Relaxed structures from a DFT study of interstitial Ti at the Lomer edge dislocation in Si (Fd-3m)

They can include metastable forms and reference structures, such as a clean host or a free molecule. Learned potentials proposed many of the starting structures, and made any amorphous part.

The defect in the dipole's cell (Si560Ti, charge +2, net moment 2 μB), relaxed in r2SCAN:
561
Lattice="19.118 -19.3038 -1.9265 19.1181 19.3038 1.9234 0 0 15.3992" pbc="T T T"
Si 19.204 -17.245 -0.001
Si 21.22 -15.863 -0.002
Si 17.397 -15.836 -0.002
Si 15.895 -11.675 -0.001
Si 19.628 -11.738 -0.002
Si 23.47 -11.732 -0.002
Si 12.126 -11.551 -0.001
Si 25.452 -10.372 -0.002
Si 10.194 -10.288 -0.001
Si 14.051 -10.289 -0.001
Si 17.785 -10.315 -0.001
Si 21.553 -10.346 -0.002
Si 8.274 -6.468 0
Si 12.113 -6.47 -0.001
Si 15.822 -6.309 -0.001
Si 19.523 -6.196 -0.002
Si 23.385 -6.177 -0.003
Si 27.398 -6.054 -0.003
Si 31.302 -6.048 -0.002
Si 10.194 -5.234 -0.001
Si 6.492 -5.019 -0.001
Si 13.896 -5.02 -0.001
Si 17.572 -4.812 -0.002
Si 21.391 -4.81 -0.002
Si 25.318 -4.805 -0.003
Si 33.353 -4.739 -0.002
Si 29.349 -4.587 -0.002
Ti 24.887 -1.9 -0.004
Si 9.002 -1.241 -0.001
Si 11.383 -1.243 0
Si 5.413 -0.762 0
Si 14.966 -0.765 -0.001
Si 1.546 -0.706 0
Si 18.821 -0.721 -0.001
Si 35.914 -0.662 -0.003
Si 22.588 -0.597 -0.001
Si 26.895 -0.511 -0.002
Si 31.981 -0.543 -0.003
Si 18.856 -18.588 1.924
Si 17.583 -14.481 1.924
Si 21.397 -14.493 1.923
Si 19.535 -13.104 1.923
Si 23.398 -13.134 1.923
Si 15.833 -12.984 1.926
Si 10.193 -9.009 1.924
Si 14.048 -9.007 1.924
Si 17.781 -8.981 1.924
Si 21.548 -8.955 1.922
Si 25.454 -8.938 1.922
Si 29.325 -8.932 1.924
Si 8.263 -7.742 1.925
Si 12.125 -7.744 1.924
Si 15.892 -7.62 1.924
Si 19.626 -7.56 1.924
Si 23.472 -7.577 1.924
Si 27.385 -7.494 1.928
Si 10.193 -3.989 1.924
Si 6.584 -3.719 1.924
Si 13.799 -3.721 1.924
Si 17.374 -3.46 1.923
Si 21.184 -3.444 1.919
Si 33.482 -3.344 1.923
Si 29.372 -3.14 1.926
Si 8.505 -2.474 1.924
Si 11.88 -2.473 1.925
Si 4.989 -2.094 1.925
Si 15.392 -2.093 1.925
Si 19.179 -2.047 1.931
Si 22.977 -1.981 1.939
Si 35.581 -2.014 1.923
Si 31.596 -1.888 1.925
Si 7.94 1.897 1.924
Si 12.445 1.898 1.925
Si 3.941 2.024 1.925
Si 16.443 2.027 1.927
Si 24.075 2.107 1.938
Si 34.528 2.107 1.923
Si 31.016 2.498 1.936
Si 10.191 3.114 1.924
Si 6.046 3.346 1.924
Si 14.337 3.349 1.925
Si 18.267 3.463 1.929
Si 22.102 3.488 1.93
Si 25.689 3.726 1.918
Si 32.939 3.739 1.926
Si 29.32 4.005 1.927
Si 8.261 7.483 1.924
Si 12.135 7.484 1.924
Si 16.038 7.577 1.925
Si 19.879 7.573 1.926
Si 23.612 7.632 1.925
Si 27.379 7.752 1.923
Si 10.198 8.925 1.924
Si 14.059 8.938 1.924
Si 17.955 8.965 1.925
Si 21.724 8.993 1.924
Si 25.457 9.016 1.923
Si 23.683 12.998 1.923
Si 16.123 13.137 1.924
Si 19.982 13.113 1.924
Si 18.12 14.502 1.924
Si 21.932 14.492 1.924
Si 25.238 -3.416 1.981
Si 27.146 -1.916 1.958
Si 20.285 2.091 1.952
Si 27.619 2.497 1.952
Si 19.203 -17.245 3.849
Si 21.219 -15.863 3.848
Si 17.396 -15.837 3.848
Si 19.629 -11.737 3.848
Si 23.47 -11.732 3.847
Si 25.451 -10.371 3.849
Si 10.193 -10.29 3.848
Si 14.051 -10.29 3.849
Si 17.786 -10.314 3.849
Si 21.553 -10.344 3.848
Si 8.273 -6.468 3.849
Si 12.112 -6.47 3.849
Si 15.822 -6.308 3.848
Si 19.524 -6.192 3.847
Si 23.379 -6.174 3.847
Si 10.193 -5.234 3.849
Si 6.492 -5.019 3.849
Si 13.895 -5.021 3.85
Si 17.572 -4.812 3.85
Si 33.348 -4.737 3.85
Si 9.002 -1.241 3.849
Si 5.413 -0.762 3.85
Si 1.545 -0.706 3.85
Si 35.913 -0.663 3.848
Si 7.546 0.548 3.849
Si 12.836 0.549 3.85
Si 3.607 0.672 3.85
Si 34.109 0.773 3.848
Si 30.519 1.249 3.85
Si 10.194 4.574 3.85
Si 6.171 4.743 3.849
Si 25.602 5.026 3.848
Si 8.233 6.036 3.849
Si 12.154 6.038 3.85
Si 23.679 6.32 3.85
Si 27.389 6.474 3.845
Si 31.238 6.48 3.848
Si 21.726 10.326 3.849
Si 25.458 10.299 3.848
Si 19.882 11.747 3.849
Si 23.615 11.687 3.848
Si 22.122 15.847 3.849
Si 18.301 15.871 3.849
Si 20.314 17.256 3.848
Si 15.896 -11.674 3.85
Si 12.126 -11.552 3.851
Si 27.377 -6.047 3.852
Si 31.293 -6.041 3.851
Si 21.388 -4.802 3.854
Si 25.295 -4.78 3.912
Si 29.333 -4.58 3.861
Si 11.382 -1.242 3.85
Si 14.968 -0.761 3.85
Si 18.836 -0.704 3.855
Si 22.707 -0.627 3.865
Si 26.673 -0.54 3.856
Si 31.976 -0.539 3.851
Si 16.774 0.675 3.851
Si 20.634 0.728 3.859
Si 24.537 0.773 3.851
Si 28.138 1.244 3.854
Si 14.216 4.745 3.851
Si 18.104 4.824 3.857
Si 21.922 4.834 3.858
Si 33.023 5.035 3.852
Si 29.314 5.249 3.853
Si 16.103 6.179 3.852
Si 19.97 6.209 3.852
Si 14.067 10.37 3.85
Si 17.961 10.352 3.85
Si 16.043 11.738 3.85
Si 12.141 11.817 3.852
Si 18.855 -18.588 5.773
Si 17.583 -14.481 5.773
Si 21.397 -14.493 5.773
Si 19.535 -13.103 5.773
Si 23.398 -13.134 5.772
Si 15.831 -12.987 5.774
Si 10.191 -9.011 5.774
Si 14.049 -9.005 5.773
Si 17.783 -8.978 5.773
Si 21.548 -8.953 5.772
Si 25.451 -8.934 5.773
Si 29.321 -8.928 5.774
Si 8.263 -7.742 5.774
Si 12.124 -7.745 5.774
Si 15.893 -7.619 5.774
Si 19.627 -7.557 5.773
Si 23.47 -7.572 5.778
Si 27.381 -7.489 5.78
Si 10.193 -3.989 5.774
Si 6.584 -3.719 5.774
Si 13.801 -3.72 5.774
Si 17.381 -3.456 5.774
Si 21.206 -3.429 5.775
Si 25.162 -3.318 5.788
Si 33.474 -3.339 5.774
Si 29.33 -3.106 5.776
Si 8.505 -2.474 5.774
Si 11.881 -2.474 5.775
Si 4.988 -2.094 5.775
Si 15.396 -2.094 5.774
Si 19.189 -2.049 5.777
Si 23.044 -2.013 5.774
Si 35.577 -2.015 5.772
Si 27.072 -1.894 5.779
Si 31.581 -1.89 5.774
Si 7.94 1.898 5.774
Si 12.445 1.899 5.775
Si 3.941 2.024 5.774
Si 16.444 2.028 5.776
Si 20.297 2.072 5.781
Si 24.104 2.107 5.777
Si 34.528 2.106 5.773
Si 27.625 2.481 5.775
Si 31.008 2.485 5.775
Si 10.191 3.113 5.774
Si 6.045 3.345 5.774
Si 14.338 3.347 5.775
Si 18.28 3.449 5.777
Si 22.114 3.468 5.775
Si 25.704 3.726 5.773
Si 32.931 3.729 5.773
Si 29.316 3.995 5.772
Si 8.261 7.483 5.774
Si 12.135 7.484 5.775
Si 16.037 7.578 5.776
Si 19.879 7.573 5.777
Si 23.614 7.631 5.775
Si 27.378 7.749 5.772
Si 10.197 8.925 5.777
Si 14.058 8.938 5.776
Si 17.955 8.964 5.776
Si 21.725 8.992 5.774
Si 25.458 9.016 5.774
Si 23.683 12.998 5.773
Si 16.12 13.139 5.775
Si 19.981 13.113 5.774
Si 18.118 14.502 5.774
Si 21.932 14.492 5.774
Si 19.203 -17.245 7.698
Si 21.219 -15.863 7.697
Si 17.396 -15.837 7.697
Si 15.896 -11.673 7.697
Si 19.629 -11.736 7.697
Si 23.47 -11.731 7.697
Si 12.126 -11.551 7.697
Si 25.45 -10.37 7.697
Si 10.193 -10.29 7.7
Si 14.051 -10.289 7.698
Si 17.786 -10.313 7.697
Si 21.553 -10.344 7.697
Si 8.273 -6.468 7.699
Si 12.112 -6.47 7.698
Si 15.822 -6.308 7.698
Si 19.526 -6.19 7.698
Si 23.393 -6.161 7.697
Si 27.359 -6.03 7.697
Si 31.285 -6.033 7.697
Si 10.193 -5.234 7.699
Si 6.492 -5.019 7.699
Si 13.895 -5.021 7.698
Si 17.573 -4.812 7.698
Si 21.392 -4.804 7.697
Si 25.29 -4.741 7.697
Si 33.345 -4.737 7.697
Si 29.323 -4.571 7.697
Si 9.002 -1.241 7.699
Si 11.383 -1.242 7.699
Si 5.413 -0.762 7.7
Si 14.97 -0.761 7.698
Si 1.544 -0.706 7.699
Si 18.84 -0.702 7.698
Si 22.715 -0.652 7.698
Si 35.911 -0.662 7.697
Si 26.668 -0.534 7.698
Si 31.972 -0.538 7.697
Si 7.546 0.548 7.699
Si 12.837 0.549 7.699
Si 3.607 0.672 7.699
Si 16.776 0.674 7.698
Si 20.648 0.72 7.698
Si 24.531 0.77 7.698
Si 34.106 0.772 7.697
Si 28.131 1.249 7.697
Si 30.513 1.249 7.698
Si 10.194 4.574 7.699
Si 6.171 4.743 7.699
Si 14.217 4.745 7.699
Si 18.106 4.82 7.698
Si 21.928 4.825 7.698
Si 25.609 5.029 7.698
Si 33.02 5.03 7.697
Si 29.313 5.241 7.697
Si 8.232 6.037 7.699
Si 12.155 6.037 7.699
Si 16.105 6.176 7.699
Si 19.974 6.202 7.699
Si 23.682 6.316 7.698
Si 27.393 6.476 7.698
Si 31.235 6.475 7.697
Si 21.726 10.327 7.698
Si 25.458 10.3 7.698
Si 14.064 10.372 7.7
Si 17.959 10.354 7.699
Si 16.041 11.739 7.7
Si 19.882 11.747 7.699
Si 23.615 11.687 7.698
Si 12.138 11.82 7.703
Si 22.121 15.848 7.698
Si 18.298 15.872 7.699
Si 20.313 17.255 7.698
Si 18.856 -18.588 9.623
Si 17.583 -14.481 9.622
Si 21.397 -14.493 9.622
Si 19.535 -13.103 9.622
Si 23.398 -13.133 9.622
Si 15.834 -12.984 9.621
Si 10.193 -9.009 9.624
Si 14.048 -9.006 9.623
Si 17.782 -8.979 9.623
Si 21.548 -8.953 9.622
Si 25.451 -8.935 9.622
Si 29.321 -8.928 9.621
Si 8.263 -7.743 9.624
Si 12.125 -7.744 9.623
Si 15.892 -7.62 9.623
Si 19.627 -7.557 9.621
Si 23.47 -7.572 9.616
Si 27.381 -7.49 9.614
Si 10.193 -3.989 9.624
Si 6.584 -3.718 9.624
Si 13.801 -3.72 9.623
Si 17.381 -3.456 9.621
Si 21.206 -3.429 9.619
Si 25.162 -3.318 9.606
Si 33.474 -3.339 9.621
Si 29.33 -3.106 9.619
Si 8.505 -2.474 9.623
Si 11.881 -2.474 9.624
Si 4.988 -2.094 9.624
Si 15.395 -2.094 9.622
Si 19.189 -2.048 9.62
Si 23.044 -2.013 9.621
Si 35.577 -2.015 9.621
Si 27.072 -1.894 9.617
Si 31.581 -1.89 9.62
Si 7.939 1.898 9.624
Si 12.444 1.899 9.623
Si 3.941 2.024 9.624
Si 16.444 2.028 9.621
Si 20.297 2.072 9.615
Si 24.105 2.107 9.619
Si 34.528 2.106 9.62
Si 27.625 2.481 9.619
Si 31.008 2.485 9.62
Si 10.191 3.113 9.623
Si 6.045 3.345 9.623
Si 14.338 3.347 9.623
Si 18.28 3.449 9.62
Si 22.114 3.467 9.622
Si 25.704 3.727 9.622
Si 32.931 3.729 9.621
Si 29.316 3.995 9.623
Si 8.26 7.484 9.623
Si 12.134 7.485 9.623
Si 16.038 7.578 9.622
Si 19.879 7.573 9.62
Si 23.614 7.631 9.621
Si 27.378 7.748 9.624
Si 10.197 8.925 9.624
Si 14.058 8.938 9.623
Si 17.955 8.964 9.623
Si 21.724 8.992 9.622
Si 25.458 9.016 9.622
Si 23.683 12.998 9.623
Si 16.118 13.14 9.624
Si 19.98 13.114 9.623
Si 18.117 14.502 9.623
Si 21.931 14.492 9.623
Si 19.204 -17.245 11.547
Si 21.22 -15.863 11.547
Si 17.397 -15.836 11.547
Si 15.896 -11.674 11.548
Si 19.629 -11.737 11.547
Si 23.47 -11.732 11.547
Si 12.126 -11.551 11.548
Si 25.451 -10.371 11.545
Si 10.195 -10.288 11.549
Si 14.051 -10.289 11.548
Si 17.786 -10.314 11.547
Si 21.553 -10.344 11.546
Si 8.273 -6.468 11.549
Si 12.112 -6.47 11.548
Si 15.822 -6.308 11.548
Si 19.523 -6.192 11.548
Si 23.379 -6.175 11.547
Si 27.377 -6.047 11.542
Si 31.293 -6.041 11.544
Si 10.193 -5.234 11.548
Si 6.492 -5.019 11.549
Si 13.895 -5.02 11.547
Si 17.572 -4.812 11.545
Si 21.387 -4.802 11.54
Si 25.295 -4.781 11.481
Si 33.348 -4.737 11.545
Si 29.333 -4.58 11.534
Si 9.002 -1.241 11.548
Si 11.382 -1.242 11.548
Si 5.413 -0.762 11.549
Si 14.968 -0.761 11.546
Si 1.545 -0.706 11.549
Si 18.836 -0.704 11.542
Si 35.913 -0.663 11.546
Si 22.706 -0.627 11.53
Si 26.673 -0.54 11.54
Si 31.977 -0.539 11.543
Si 7.546 0.548 11.549
Si 12.836 0.549 11.548
Si 3.607 0.672 11.549
Si 16.774 0.674 11.546
Si 20.634 0.729 11.536
Si 24.537 0.772 11.545
Si 34.109 0.773 11.545
Si 28.138 1.243 11.54
Si 30.519 1.248 11.545
Si 10.194 4.574 11.548
Si 6.171 4.743 11.548
Si 14.216 4.745 11.547
Si 18.104 4.824 11.541
Si 21.922 4.834 11.538
Si 25.602 5.026 11.548
Si 33.024 5.035 11.542
Si 29.314 5.249 11.542
Si 8.232 6.037 11.548
Si 12.154 6.037 11.548
Si 16.103 6.178 11.546
Si 19.969 6.209 11.545
Si 23.679 6.32 11.546
Si 31.238 6.48 11.546
Si 21.726 10.327 11.547
Si 25.457 10.299 11.547
Si 14.065 10.371 11.547
Si 17.96 10.353 11.548
Si 16.042 11.738 11.548
Si 19.882 11.747 11.548
Si 23.615 11.687 11.547
Si 12.139 11.819 11.545
Si 22.121 15.848 11.548
Si 18.298 15.872 11.548
Si 20.313 17.255 11.548
Si 27.389 6.474 11.551
Si 25.238 -3.417 13.412
Si 27.147 -1.917 13.438
Si 20.285 2.091 13.444
Si 27.619 2.497 13.443
Si 18.857 -18.587 13.473
Si 17.582 -14.481 13.472
Si 21.397 -14.493 13.472
Si 19.535 -13.103 13.472
Si 23.398 -13.134 13.472
Si 15.832 -12.985 13.473
Si 10.193 -9.008 13.474
Si 14.049 -9.006 13.473
Si 17.781 -8.981 13.473
Si 21.548 -8.955 13.472
Si 25.454 -8.938 13.472
Si 29.325 -8.932 13.47
Si 8.263 -7.742 13.474
Si 12.125 -7.743 13.473
Si 15.893 -7.619 13.473
Si 19.626 -7.56 13.471
Si 23.472 -7.577 13.47
Si 27.385 -7.494 13.466
Si 10.193 -3.99 13.474
Si 6.584 -3.718 13.474
Si 13.8 -3.721 13.473
Si 17.373 -3.46 13.472
Si 21.184 -3.445 13.476
Si 33.482 -3.344 13.471
Si 29.372 -3.141 13.469
Si 8.505 -2.474 13.473
Si 11.88 -2.474 13.473
Si 4.989 -2.094 13.474
Si 15.392 -2.093 13.471
Si 19.179 -2.047 13.465
Si 22.976 -1.98 13.457
Si 35.581 -2.015 13.471
Si 31.596 -1.888 13.469
Si 7.94 1.897 13.473
Si 12.445 1.899 13.473
Si 3.941 2.024 13.474
Si 16.442 2.027 13.47
Si 24.074 2.107 13.458
Si 34.528 2.107 13.47
Si 31.016 2.498 13.459
Si 10.191 3.114 13.473
Si 6.045 3.346 13.473
Si 14.337 3.349 13.473
Si 18.267 3.463 13.468
Si 22.102 3.488 13.467
Si 25.689 3.726 13.478
Si 32.939 3.739 13.467
Si 29.32 4.005 13.468
Si 8.261 7.483 13.473
Si 12.135 7.484 13.473
Si 16.038 7.577 13.472
Si 19.879 7.573 13.471
Si 23.612 7.632 13.471
Si 27.379 7.752 13.472
Si 10.197 8.925 13.471
Si 14.059 8.938 13.472
Si 17.955 8.964 13.473
Si 21.724 8.993 13.472
Si 25.457 9.016 13.473
Si 23.683 12.998 13.472
Si 16.12 13.139 13.473
Si 19.981 13.113 13.473
Si 18.118 14.502 13.473
Si 21.931 14.493 13.473
Si 7.546 0.548 15.399
Si 12.836 0.551 15.398
Si 3.607 0.672 15.399
Si 16.768 0.68 15.398
Si 20.556 0.789 15.397
Si 24.477 0.81 15.397
Si 34.111 0.775 15.396
Si 30.565 1.277 15.397
Si 28.194 1.355 15.397
Si 10.195 4.574 15.398
Si 6.171 4.742 15.398
Si 14.218 4.744 15.399
Si 18.105 4.824 15.398
Si 21.921 4.833 15.398
Si 25.604 5.032 15.397
Si 33.022 5.033 15.397
Si 29.313 5.245 15.397
Si 8.233 6.037 15.398
Si 12.155 6.038 15.398
Si 16.103 6.179 15.398
Si 19.97 6.211 15.398
Si 23.678 6.322 15.398
Si 27.392 6.478 15.397
Si 31.236 6.478 15.397
Si 21.726 10.327 15.398
Si 25.457 10.3 15.398
Si 14.067 10.369 15.398
Si 17.96 10.353 15.398
Si 16.043 11.738 15.398
Si 19.882 11.747 15.398
Si 23.615 11.687 15.397
Si 12.142 11.817 15.395
Si 22.122 15.847 15.398
Si 18.301 15.87 15.398
Si 20.314 17.256 15.398
